Relaxed structures from a DFT study of C at the (11-21)[1-100] symmetric tilt grain boundary in hcp Ru

They can include metastable forms and reference structures, such as a clean host or a free molecule. Learned potentials proposed many of the starting structures, and made any amorphous part.

A slab (CRu159, net moment 4.7 μB), relaxed in r2SCAN with the first 28 atoms held:
160
Lattice="9.3673 0 0 -4.6836 8.9433 0 0 0 37.85" pbc="T T F"
Ru 1.324 0.808 16.659
Ru 6.008 0.808 16.659
Ru -1.018 5.279 16.659
Ru 3.666 5.279 16.659
Ru -0.171 2.824 17.26
Ru 4.512 2.824 17.26
Ru -2.513 7.295 17.26
Ru 2.17 7.295 17.26
Ru 3.639 0.375 17.881
Ru 8.323 0.375 17.881
Ru 1.298 4.847 17.881
Ru 5.981 4.847 17.881
Ru 2.342 2.521 18.608
Ru 7.025 2.521 18.608
Ru 0 6.993 18.608
Ru 4.683 6.993 18.608
Ru 1.017 0.392 19.326
Ru 5.701 0.392 19.326
Ru -1.324 4.863 19.326
Ru 3.359 4.863 19.326
Ru 0.151 2.844 19.934
Ru 4.834 2.844 19.934
Ru -2.191 7.316 19.934
Ru 2.492 7.316 19.934
Ru 3.34 0.829 20.549
Ru 8.024 0.829 20.549
Ru 0.998 5.301 20.549
Ru 5.682 5.301 20.549
Ru 1.373 4.047 6.498
Ru 6.057 4.047 6.498
Ru -0.969 8.519 6.498
Ru 3.715 8.519 6.498
Ru 2.156 1.637 7.053
Ru 6.84 1.637 7.053
Ru -0.186 6.109 7.053
Ru 4.498 6.109 7.054
Ru -0.954 3.683 7.613
Ru 3.73 3.683 7.613
Ru -3.296 8.154 7.613
Ru 1.388 8.154 7.613
Ru -0.179 1.22 8.224
Ru 4.504 1.22 8.223
Ru -2.521 5.691 8.223
Ru 2.163 5.691 8.224
Ru 1.353 3.259 8.922
Ru 6.036 3.259 8.922
Ru -0.989 7.731 8.922
Ru 3.694 7.731 8.922
Ru 2.14 0.817 9.546
Ru 6.824 0.817 9.546
Ru -0.201 5.289 9.546
Ru 4.482 5.289 9.546
Ru -0.976 2.84 10.2
Ru 3.708 2.84 10.2
Ru -3.318 7.312 10.2
Ru 1.366 7.312 10.2
Ru -0.197 0.406 10.841
Ru 4.486 0.406 10.841
Ru -2.539 4.878 10.841
Ru 2.145 4.878 10.841
Ru 1.364 2.434 11.5
Ru 6.047 2.434 11.5
Ru -0.978 6.905 11.5
Ru 3.705 6.905 11.5
Ru -0.194 4.467 12.13
Ru 4.49 4.467 12.13
Ru -2.536 8.939 12.13
Ru 2.148 8.939 12.13
Ru -0.981 2.031 12.766
Ru 3.703 2.031 12.767
Ru -3.322 6.503 12.767
Ru 1.361 6.503 12.766
Ru 2.146 4.063 13.412
Ru 6.83 4.063 13.412
Ru -0.196 8.534 13.412
Ru 4.488 8.534 13.412
Ru 1.364 1.619 14.066
Ru 6.048 1.619 14.065
Ru -0.978 6.091 14.065
Ru 3.706 6.091 14.066
Ru -0.2 3.651 14.715
Ru 4.484 3.651 14.716
Ru -2.541 8.122 14.716
Ru 2.143 8.122 14.716
Ru 3.701 1.198 15.354
Ru 8.385 1.198 15.355
Ru 1.359 5.67 15.355
Ru 6.043 5.67 15.355
Ru 2.178 3.227 15.996
Ru 6.861 3.226 15.995
Ru -0.164 7.698 15.995
Ru 4.52 7.698 15.995
Ru 2.49 3.247 21.214
Ru 7.174 3.248 21.213
Ru 0.148 7.719 21.212
Ru 4.831 7.718 21.211
Ru 5.645 1.221 21.85
Ru 3.303 5.694 21.849
Ru 0.962 1.221 21.85
Ru -1.38 5.693 21.85
Ru 0.178 3.672 22.487
Ru 4.86 3.671 22.485
Ru -2.164 8.145 22.489
Ru 2.52 8.145 22.488
Ru 3.299 1.64 23.14
Ru 7.983 1.639 23.142
Ru 0.958 6.112 23.143
Ru 5.641 6.112 23.14
Ru 2.516 4.082 23.787
Ru 7.201 4.082 23.788
Ru 0.175 8.55 23.793
Ru 4.86 8.555 23.791
Ru 0.956 2.054 24.44
Ru 5.643 2.056 24.429
Ru -1.384 6.522 24.436
Ru 3.3 6.525 24.436
Ru 2.518 0.018 25.076
Ru 7.196 0.019 25.07
Ru 0.172 4.493 25.079
Ru 4.856 4.494 25.071
Ru 3.303 2.453 25.713
Ru 7.985 2.457 25.711
Ru 0.958 6.927 25.719
Ru 5.642 6.929 25.715
Ru 4.86 0.427 26.346
Ru 0.179 0.428 26.372
Ru -2.164 4.895 26.356
Ru 2.517 4.895 26.357
Ru 0.958 2.876 27.014
Ru 5.631 2.873 27.003
Ru -1.384 7.328 27.014
Ru 3.295 7.344 26.997
Ru 2.52 0.83 27.649
Ru 7.198 0.832 27.638
Ru 4.848 5.301 27.648
Ru 0.178 5.305 27.665
Ru -1.367 3.27 28.3
Ru 3.297 3.277 28.294
Ru -3.726 7.758 28.311
Ru 0.948 7.753 28.317
Ru 0.158 1.246 28.94
Ru 4.844 1.262 28.949
Ru -2.166 5.708 28.942
Ru 2.521 5.744 28.915
Ru 5.666 3.699 29.576
Ru -1.37 8.155 29.612
Ru 3.317 8.187 29.562
Ru 0.959 3.646 29.65
Ru 2.57 1.632 30.172
Ru 7.178 1.639 30.172
Ru 4.856 6.141 30.237
Ru 0.132 6.089 30.294
Ru 3.319 4.015 30.823
Ru -1.463 4.069 30.766
Ru -3.741 8.561 30.781
Ru 0.949 8.588 30.817
C 1.519 4.938 31.178
Ru 4.903 2.077 31.359
Ru -2.219 6.521 31.364
Ru 2.541 6.554 31.395

A slab (CRu160, net moment 3.8 μB), relaxed in r2SCAN with the first 28 atoms held:
161
Lattice="9.3673 0 0 -4.6836 8.9433 0 0 0 37.85" pbc="T T F"
Ru 1.324 0.808 16.659
Ru 6.008 0.808 16.659
Ru -1.018 5.279 16.659
Ru 3.666 5.279 16.659
Ru -0.171 2.824 17.26
Ru 4.512 2.824 17.26
Ru -2.513 7.295 17.26
Ru 2.17 7.295 17.26
Ru 3.639 0.375 17.881
Ru 8.323 0.375 17.881
Ru 1.298 4.847 17.881
Ru 5.981 4.847 17.881
Ru 2.342 2.521 18.608
Ru 7.025 2.521 18.608
Ru 0 6.993 18.608
Ru 4.683 6.993 18.608
Ru 1.017 0.392 19.326
Ru 5.701 0.392 19.326
Ru -1.324 4.863 19.326
Ru 3.359 4.863 19.326
Ru 0.151 2.844 19.934
Ru 4.834 2.844 19.934
Ru -2.191 7.316 19.934
Ru 2.492 7.316 19.934
Ru 3.34 0.829 20.549
Ru 8.024 0.829 20.549
Ru 0.998 5.301 20.549
Ru 5.682 5.301 20.549
Ru 1.374 4.047 6.498
Ru 6.057 4.047 6.498
Ru -0.969 8.518 6.498
Ru 3.716 8.519 6.498
Ru 2.156 1.637 7.053
Ru 6.84 1.637 7.053
Ru -0.186 6.108 7.054
Ru 4.497 6.109 7.053
Ru -0.954 3.683 7.613
Ru 3.73 3.682 7.613
Ru -3.296 8.154 7.612
Ru 1.388 8.154 7.612
Ru -0.179 1.22 8.224
Ru 4.505 1.219 8.223
Ru -2.521 5.691 8.223
Ru 2.163 5.691 8.224
Ru 1.352 3.259 8.922
Ru 6.036 3.259 8.922
Ru -0.989 7.731 8.922
Ru 3.694 7.731 8.922
Ru 2.14 0.817 9.546
Ru 6.824 0.817 9.546
Ru -0.201 5.289 9.546
Ru 4.482 5.289 9.546
Ru -0.976 2.84 10.2
Ru 3.708 2.84 10.2
Ru -3.318 7.312 10.2
Ru 1.366 7.312 10.2
Ru -0.197 0.406 10.841
Ru 4.486 0.406 10.841
Ru -2.539 4.878 10.841
Ru 2.145 4.878 10.841
Ru 1.364 2.434 11.5
Ru 6.047 2.433 11.5
Ru -0.978 6.905 11.5
Ru 3.705 6.905 11.5
Ru -0.194 4.467 12.13
Ru 4.49 4.467 12.13
Ru -2.536 8.939 12.13
Ru 2.148 8.939 12.13
Ru -0.981 2.031 12.766
Ru 3.703 2.031 12.766
Ru -3.322 6.502 12.766
Ru 1.361 6.503 12.767
Ru 2.146 4.062 13.412
Ru 6.829 4.062 13.412
Ru -0.196 8.534 13.412
Ru 4.488 8.534 13.412
Ru 1.364 1.619 14.066
Ru 6.048 1.619 14.065
Ru -0.978 6.091 14.066
Ru 3.706 6.091 14.065
Ru -0.199 3.651 14.716
Ru 4.484 3.65 14.716
Ru -2.541 8.122 14.716
Ru 2.143 8.122 14.716
Ru 3.701 1.198 15.355
Ru 8.385 1.198 15.355
Ru 1.359 5.67 15.355
Ru 6.043 5.67 15.355
Ru 2.178 3.226 15.995
Ru 6.861 3.226 15.996
Ru -0.164 7.698 15.995
Ru 4.519 7.698 15.995
Ru 2.491 3.248 21.213
Ru 7.175 3.248 21.213
Ru 0.148 7.719 21.212
Ru 4.832 7.72 21.212
Ru -1.38 5.694 21.849
Ru 3.304 5.693 21.849
Ru 0.962 1.222 21.851
Ru 5.645 1.222 21.851
Ru 0.178 3.673 22.487
Ru 4.861 3.673 22.487
Ru -2.165 8.144 22.487
Ru 2.52 8.145 22.488
Ru 3.299 1.64 23.141
Ru 7.983 1.642 23.141
Ru 0.957 6.112 23.14
Ru 5.64 6.112 23.142
Ru 2.517 4.082 23.788
Ru 7.201 4.08 23.79
Ru 0.176 8.554 23.789
Ru 4.858 8.553 23.79
Ru 0.958 2.054 24.436
Ru 5.641 2.053 24.434
Ru -1.384 6.525 24.434
Ru 3.3 6.524 24.435
Ru 2.516 0.023 25.075
Ru 7.2 0.023 25.075
Ru 0.174 4.494 25.073
Ru 4.858 4.49 25.079
Ru 3.3 2.458 25.715
Ru 7.986 2.459 25.717
Ru 0.959 6.931 25.717
Ru 5.643 6.928 25.716
Ru 0.175 0.426 26.35
Ru 4.856 0.425 26.354
Ru -2.164 4.901 26.351
Ru 2.519 4.892 26.354
Ru 0.947 2.871 27.009
Ru 5.64 2.866 27.023
Ru -1.385 7.342 27.006
Ru 3.298 7.34 27.007
Ru 2.529 0.833 27.648
Ru 4.86 5.307 27.648
Ru 7.208 0.846 27.655
Ru 0.177 5.298 27.651
Ru -1.385 3.291 28.303
Ru 3.304 3.276 28.308
Ru -3.733 7.758 28.3
Ru 0.954 7.75 28.295
Ru 4.84 1.233 28.94
Ru 0.156 1.259 28.937
Ru -2.175 5.726 28.932
Ru 2.505 5.721 28.922
Ru 0.973 3.698 29.622
Ru 5.632 3.694 29.587
Ru 3.318 8.13 29.618
Ru -1.365 8.16 29.611
Ru 7.247 1.595 30.233
Ru 2.504 1.68 30.219
Ru 0.198 6.144 30.228
Ru 4.877 6.148 30.237
Ru -1.411 4.124 30.835
Ru 3.285 4.099 30.799
Ru 0.946 8.537 30.802
Ru -3.715 8.561 30.798
Ru 0.252 2.031 31.366
Ru 4.9 1.987 31.426
Ru 2.528 6.506 31.36
Ru -2.148 6.572 31.351
C 6.484 3.045 31.497

A slab (CRu160, net moment 4.2 μB), relaxed in r2SCAN with the first 28 atoms held:
161
Lattice="9.3673 0 0 -4.6836 8.9433 0 0 0 37.85" pbc="T T F"
Ru 1.324 0.808 16.659
Ru 6.008 0.808 16.659
Ru -1.018 5.279 16.659
Ru 3.666 5.279 16.659
Ru -0.171 2.824 17.26
Ru 4.512 2.824 17.26
Ru -2.513 7.295 17.26
Ru 2.17 7.295 17.26
Ru 3.639 0.375 17.881
Ru 8.323 0.375 17.881
Ru 1.298 4.847 17.881
Ru 5.981 4.847 17.881
Ru 2.342 2.521 18.608
Ru 7.025 2.521 18.608
Ru 0 6.993 18.608
Ru 4.683 6.993 18.608
Ru 1.017 0.392 19.326
Ru 5.701 0.392 19.326
Ru -1.324 4.863 19.326
Ru 3.359 4.863 19.326
Ru 0.151 2.844 19.934
Ru 4.834 2.844 19.934
Ru -2.191 7.316 19.934
Ru 2.492 7.316 19.934
Ru 3.34 0.829 20.549
Ru 8.024 0.829 20.549
Ru 0.998 5.301 20.549
Ru 5.682 5.301 20.549
Ru 1.41 4.15 6.449
Ru 6.007 4.067 6.492
Ru 3.657 8.438 6.481
Ru -0.929 8.539 6.491
C 0.424 2.541 6.704
Ru 2.171 1.546 7.007
Ru 6.759 1.612 7.027
Ru -0.196 6.145 7.044
Ru 4.464 6.099 7.048
Ru -1.025 3.637 7.559
Ru 3.707 3.685 7.61
Ru -3.293 8.108 7.628
Ru 1.377 8.12 7.606
Ru -0.192 1.183 8.199
Ru -2.525 5.706 8.236
Ru 4.526 1.222 8.26
Ru 2.18 5.713 8.301
Ru 1.365 3.28 8.922
Ru 6.047 3.26 8.907
Ru -1 7.735 8.929
Ru 3.709 7.719 8.932
Ru 2.134 0.811 9.537
Ru 6.835 0.816 9.534
Ru -0.204 5.297 9.539
Ru 4.495 5.287 9.558
Ru -0.978 2.844 10.189
Ru 3.693 2.833 10.195
Ru -3.32 7.307 10.207
Ru 1.359 7.313 10.212
Ru -0.198 0.412 10.837
Ru 4.479 0.407 10.844
Ru -2.539 4.874 10.838
Ru 2.141 4.88 10.847
Ru 1.363 2.436 11.487
Ru 6.047 2.437 11.494
Ru -0.977 6.906 11.503
Ru 3.702 6.904 11.505
Ru -0.193 4.465 12.128
Ru 4.489 4.463 12.129
Ru -2.534 8.94 12.13
Ru 2.148 8.942 12.13
Ru -0.983 2.032 12.763
Ru 3.705 2.031 12.769
Ru -3.322 6.501 12.768
Ru 1.361 6.501 12.771
Ru 2.145 4.059 13.413
Ru 6.828 4.062 13.412
Ru -0.196 8.536 13.416
Ru 4.488 8.537 13.41
Ru 1.362 1.619 14.065
Ru 6.047 1.619 14.064
Ru -0.978 6.089 14.064
Ru 3.707 6.09 14.066
Ru -0.2 3.649 14.713
Ru 4.485 3.649 14.718
Ru -2.541 8.122 14.716
Ru 2.143 8.123 14.717
Ru 3.7 1.198 15.355
Ru 8.385 1.199 15.354
Ru 1.359 5.67 15.355
Ru 6.042 5.67 15.355
Ru 2.178 3.227 15.995
Ru 6.861 3.226 15.995
Ru -0.164 7.697 15.995
Ru 4.519 7.698 15.996
Ru 2.49 3.248 21.212
Ru 7.174 3.247 21.212
Ru 0.148 7.72 21.212
Ru 4.832 7.719 21.213
Ru 0.962 1.222 21.85
Ru 5.645 1.221 21.85
Ru -1.38 5.693 21.85
Ru 3.304 5.693 21.85
Ru 0.177 3.672 22.486
Ru 4.861 3.672 22.487
Ru -2.165 8.144 22.487
Ru 2.519 8.143 22.487
Ru 3.298 1.64 23.141
Ru 7.982 1.64 23.141
Ru 0.957 6.112 23.141
Ru 5.64 6.111 23.141
Ru 2.517 4.081 23.789
Ru 7.201 4.081 23.789
Ru 0.176 8.552 23.789
Ru 4.859 8.553 23.789
Ru 0.957 2.053 24.435
Ru 5.641 2.053 24.435
Ru -1.385 6.525 24.435
Ru 3.299 6.525 24.435
Ru 2.515 0.02 25.076
Ru 7.198 0.02 25.076
Ru 0.173 4.492 25.076
Ru 4.857 4.492 25.076
Ru 3.3 2.456 25.716
Ru 7.984 2.456 25.716
Ru 0.958 6.927 25.716
Ru 5.642 6.927 25.716
Ru 0.176 0.423 26.351
Ru 4.86 0.423 26.351
Ru -2.165 4.895 26.351
Ru 2.518 4.895 26.351
Ru 0.955 2.869 27.009
Ru 5.639 2.869 27.009
Ru -1.387 7.341 27.009
Ru 3.297 7.341 27.009
Ru 2.52 0.831 27.649
Ru 7.203 0.831 27.649
Ru 0.178 5.303 27.649
Ru 4.862 5.303 27.649
Ru -1.389 3.28 28.304
Ru 3.295 3.28 28.304
Ru -3.731 7.751 28.304
Ru 0.953 7.751 28.304
Ru 0.164 1.25 28.927
Ru 4.847 1.25 28.927
Ru -2.178 5.721 28.927
Ru 2.506 5.721 28.927
Ru 0.974 3.682 29.625
Ru 5.658 3.682 29.625
Ru -1.368 8.153 29.625
Ru 3.316 8.153 29.625
Ru 2.541 1.672 30.236
Ru 7.225 1.672 30.236
Ru 0.2 6.144 30.236
Ru 4.883 6.144 30.236
Ru -1.375 4.099 30.795
Ru 3.309 4.099 30.795
Ru -3.717 8.57 30.795
Ru 0.967 8.57 30.795
Ru 0.185 2.038 31.352
Ru 4.869 2.038 31.352
Ru -2.157 6.51 31.352
Ru 2.527 6.51 31.352

A slab (CRu159, net moment 3.9 μB), relaxed in r2SCAN with the first 28 atoms held:
160
Lattice="9.3673 0 0 -4.6836 8.9433 0 0 0 37.85" pbc="T T F"
Ru 1.324 0.808 16.659
Ru 6.008 0.808 16.659
Ru -1.018 5.279 16.659
Ru 3.666 5.279 16.659
Ru -0.171 2.824 17.26
Ru 4.512 2.824 17.26
Ru -2.513 7.295 17.26
Ru 2.17 7.295 17.26
Ru 3.639 0.375 17.881
Ru 8.323 0.375 17.881
Ru 1.298 4.847 17.881
Ru 5.981 4.847 17.881
Ru 2.342 2.521 18.608
Ru 7.025 2.521 18.608
Ru 0 6.993 18.608
Ru 4.683 6.993 18.608
Ru 1.017 0.392 19.326
Ru 5.701 0.392 19.326
Ru -1.324 4.863 19.326
Ru 3.359 4.863 19.326
Ru 0.151 2.844 19.934
Ru 4.834 2.844 19.934
Ru -2.191 7.316 19.934
Ru 2.492 7.316 19.934
Ru 3.34 0.829 20.549
Ru 8.024 0.829 20.549
Ru 0.998 5.301 20.549
Ru 5.682 5.301 20.549
Ru 1.373 4.047 6.498
Ru 6.057 4.047 6.498
Ru -0.969 8.519 6.498
Ru 3.715 8.519 6.498
Ru 2.156 1.637 7.053
Ru 6.84 1.637 7.053
Ru -0.186 6.109 7.054
Ru 4.498 6.109 7.054
Ru -0.954 3.683 7.613
Ru 3.73 3.682 7.613
Ru -3.296 8.154 7.613
Ru 1.388 8.154 7.613
Ru -0.179 1.22 8.224
Ru 4.505 1.22 8.223
Ru -2.521 5.691 8.223
Ru 2.163 5.691 8.224
Ru 1.352 3.259 8.922
Ru 6.036 3.259 8.922
Ru -0.989 7.731 8.922
Ru 3.694 7.731 8.922
Ru 2.14 0.817 9.546
Ru 6.824 0.817 9.546
Ru -0.201 5.289 9.546
Ru 4.482 5.289 9.546
Ru -0.976 2.84 10.2
Ru 3.708 2.84 10.2
Ru -3.318 7.312 10.2
Ru 1.366 7.312 10.201
Ru -0.197 0.406 10.841
Ru 4.486 0.406 10.841
Ru -2.539 4.878 10.841
Ru 2.144 4.878 10.841
Ru 1.364 2.434 11.5
Ru 6.047 2.434 11.5
Ru -0.978 6.905 11.5
Ru 3.705 6.905 11.5
Ru -0.194 4.467 12.13
Ru 4.49 4.467 12.131
Ru -2.536 8.939 12.13
Ru 2.148 8.939 12.13
Ru -0.981 2.031 12.767
Ru 3.703 2.031 12.767
Ru -3.322 6.503 12.767
Ru 1.361 6.503 12.766
Ru 2.146 4.063 13.412
Ru 6.83 4.063 13.412
Ru -0.196 8.534 13.412
Ru 4.488 8.534 13.412
Ru 1.364 1.619 14.066
Ru 6.048 1.619 14.066
Ru -0.978 6.091 14.065
Ru 3.706 6.091 14.066
Ru -0.199 3.651 14.716
Ru 4.484 3.651 14.716
Ru -2.541 8.122 14.716
Ru 2.142 8.122 14.716
Ru 3.701 1.198 15.355
Ru 8.385 1.198 15.355
Ru 1.359 5.67 15.355
Ru 6.043 5.67 15.355
Ru 2.178 3.226 15.995
Ru 6.861 3.226 15.995
Ru -0.164 7.698 15.996
Ru 4.519 7.698 15.995
Ru 2.49 3.248 21.212
Ru 7.174 3.249 21.212
Ru 0.148 7.72 21.212
Ru 4.832 7.719 21.211
Ru 5.646 1.221 21.85
Ru -1.38 5.695 21.85
Ru 3.304 5.694 21.849
Ru 0.961 1.223 21.85
Ru 0.178 3.673 22.489
Ru 4.861 3.672 22.485
Ru -2.164 8.145 22.488
Ru 2.52 8.146 22.486
Ru 3.299 1.642 23.143
Ru 7.983 1.64 23.141
Ru 0.958 6.113 23.141
Ru 5.639 6.114 23.142
Ru 2.518 4.084 23.788
Ru 7.203 4.081 23.788
Ru 0.176 8.555 23.791
Ru 4.861 8.559 23.793
Ru 0.959 2.055 24.439
Ru 5.641 2.057 24.432
Ru -1.384 6.525 24.434
Ru 3.301 6.527 24.435
Ru 2.516 0.025 25.077
Ru 7.195 0.021 25.076
Ru 0.173 4.494 25.075
Ru 4.857 4.493 25.077
Ru 3.299 2.458 25.717
Ru 7.982 2.457 25.719
Ru 0.957 6.933 25.715
Ru 5.645 6.932 25.712
Ru 4.867 0.429 26.348
Ru -2.166 4.898 26.349
Ru 0.178 0.432 26.365
Ru 2.518 4.894 26.351
Ru 0.959 2.883 27.009
Ru 5.643 2.869 27.012
Ru -1.383 7.332 27.007
Ru 3.297 7.339 26.997
Ru 7.204 0.831 27.645
Ru 4.858 5.31 27.645
Ru 2.513 0.838 27.66
Ru 0.187 5.31 27.659
Ru -1.394 3.296 28.273
Ru 3.286 3.294 28.308
Ru -3.732 7.757 28.313
Ru 0.952 7.755 28.308
Ru 0.174 1.232 28.931
Ru 4.821 1.263 28.94
Ru -2.179 5.724 28.92
Ru 2.506 5.746 28.922
Ru 5.65 3.701 29.616
Ru -1.361 8.139 29.609
Ru 3.313 8.132 29.596
Ru 0.984 3.654 29.681
Ru 7.192 1.625 30.236
Ru 2.626 1.659 30.209
Ru 0.212 6.148 30.243
Ru 4.888 6.128 30.24
C -0.377 2.445 30.513
Ru -1.419 4.141 30.777
Ru 3.33 4.119 30.784
Ru -3.718 8.528 30.799
Ru 0.951 8.549 30.814
Ru 4.886 2.042 31.367
Ru 2.547 6.537 31.36
Ru -2.157 6.556 31.366

A slab (CRu159, net moment 1.8 μB), relaxed in r2SCAN with the first 28 atoms held:
160
Lattice="9.3673 0 0 -4.6836 8.9433 0 0 0 37.85" pbc="T T F"
Ru 1.324 0.808 16.659
Ru 6.008 0.808 16.659
Ru -1.018 5.279 16.659
Ru 3.666 5.279 16.659
Ru -0.171 2.824 17.26
Ru 4.512 2.824 17.26
Ru -2.513 7.295 17.26
Ru 2.17 7.295 17.26
Ru 3.639 0.375 17.881
Ru 8.323 0.375 17.881
Ru 1.298 4.847 17.881
Ru 5.981 4.847 17.881
Ru 2.342 2.521 18.608
Ru 7.025 2.521 18.608
Ru 0 6.993 18.608
Ru 4.683 6.993 18.608
Ru 1.017 0.392 19.326
Ru 5.701 0.392 19.326
Ru -1.324 4.863 19.326
Ru 3.359 4.863 19.326
Ru 0.151 2.844 19.934
Ru 4.834 2.844 19.934
Ru -2.191 7.316 19.934
Ru 2.492 7.316 19.934
Ru 3.34 0.829 20.549
Ru 8.024 0.829 20.549
Ru 0.998 5.301 20.549
Ru 5.682 5.301 20.549
Ru 1.373 4.047 6.498
Ru 6.057 4.047 6.498
Ru -0.969 8.519 6.498
Ru 3.715 8.519 6.498
Ru 2.156 1.637 7.053
Ru 6.84 1.637 7.053
Ru -0.186 6.109 7.054
Ru 4.498 6.109 7.054
Ru -0.954 3.683 7.613
Ru 3.73 3.683 7.613
Ru -3.296 8.154 7.613
Ru 1.388 8.154 7.613
Ru -0.179 1.22 8.224
Ru 4.505 1.22 8.223
Ru -2.521 5.691 8.223
Ru 2.163 5.691 8.223
Ru 1.352 3.259 8.922
Ru 6.036 3.259 8.922
Ru -0.99 7.731 8.922
Ru 3.694 7.731 8.922
Ru 2.14 0.817 9.546
Ru 6.824 0.817 9.546
Ru -0.201 5.289 9.546
Ru 4.482 5.289 9.546
Ru -0.976 2.84 10.2
Ru 3.708 2.84 10.2
Ru -3.318 7.312 10.2
Ru 1.366 7.312 10.2
Ru -0.197 0.406 10.841
Ru 4.486 0.406 10.841
Ru -2.539 4.878 10.841
Ru 2.144 4.878 10.841
Ru 1.364 2.434 11.5
Ru 6.047 2.434 11.5
Ru -0.978 6.905 11.5
Ru 3.705 6.905 11.5
Ru -0.194 4.467 12.13
Ru 4.49 4.467 12.13
Ru -2.536 8.939 12.13
Ru 2.148 8.939 12.13
Ru -0.981 2.031 12.766
Ru 3.703 2.031 12.767
Ru -3.323 6.503 12.767
Ru 1.361 6.503 12.766
Ru 2.146 4.063 13.412
Ru 6.83 4.063 13.412
Ru -0.196 8.534 13.412
Ru 4.488 8.534 13.412
Ru 1.364 1.619 14.065
Ru 6.048 1.619 14.065
Ru -0.978 6.091 14.065
Ru 3.706 6.091 14.066
Ru -0.199 3.651 14.716
Ru 4.484 3.651 14.716
Ru -2.541 8.122 14.716
Ru 2.142 8.122 14.716
Ru 3.701 1.198 15.355
Ru 8.385 1.198 15.355
Ru 1.359 5.67 15.355
Ru 6.043 5.67 15.355
Ru 2.178 3.226 15.995
Ru 6.861 3.226 15.995
Ru -0.164 7.698 15.995
Ru 4.519 7.699 15.995
Ru 2.49 3.247 21.212
Ru 7.174 3.248 21.212
Ru 0.147 7.719 21.212
Ru 4.831 7.718 21.212
Ru 3.303 5.694 21.849
Ru 0.962 1.222 21.851
Ru 5.645 1.221 21.85
Ru -1.381 5.693 21.85
Ru 0.177 3.672 22.488
Ru 4.861 3.671 22.485
Ru -2.164 8.144 22.489
Ru 2.519 8.145 22.488
Ru 3.299 1.639 23.14
Ru 7.982 1.638 23.144
Ru 0.959 6.112 23.14
Ru 5.64 6.113 23.141
Ru 2.518 4.081 23.788
Ru 7.201 4.08 23.788
Ru 0.175 8.551 23.791
Ru 4.859 8.555 23.793
Ru 0.956 2.049 24.439
Ru 5.641 2.053 24.431
Ru -1.383 6.524 24.435
Ru 3.3 6.527 24.434
Ru 2.516 0.02 25.074
Ru 7.195 0.02 25.076
Ru 0.172 4.49 25.073
Ru 4.856 4.494 25.073
Ru 3.299 2.449 25.714
Ru 7.984 2.456 25.711
Ru 0.959 6.93 25.716
Ru 5.646 6.93 25.713
Ru -2.167 4.893 26.348
Ru 2.52 4.895 26.348
Ru 0.179 0.426 26.384
Ru 4.867 0.425 26.351
Ru 0.96 2.883 27.009
Ru 5.635 2.867 27.01
Ru -1.392 7.329 27.01
Ru 3.293 7.35 27.01
Ru 7.196 0.84 27.647
Ru 4.865 5.304 27.643
Ru 2.511 0.829 27.667
Ru 0.181 5.302 27.654
Ru -1.386 3.271 28.291
Ru 3.307 3.289 28.275
Ru -3.722 7.74 28.319
Ru 0.956 7.755 28.315
Ru 0.174 1.262 28.928
Ru 4.826 1.254 28.945
Ru -2.175 5.697 28.933
Ru 2.501 5.704 28.918
Ru 0.965 3.694 29.619
Ru 5.65 3.692 29.601
Ru -1.356 8.141 29.601
Ru 3.292 8.104 29.608
Ru 2.587 1.69 30.174
Ru 7.206 1.654 30.247
Ru 0.188 6.12 30.243
Ru 4.905 6.109 30.237
Ru -1.378 4.127 30.735
C 8.774 0.716 30.834
Ru 3.3 4.095 30.776
Ru -3.748 8.489 30.81
Ru 0.913 8.543 30.818
Ru 4.859 2.062 31.362
Ru -2.111 6.532 31.378
Ru 2.491 6.458 31.376
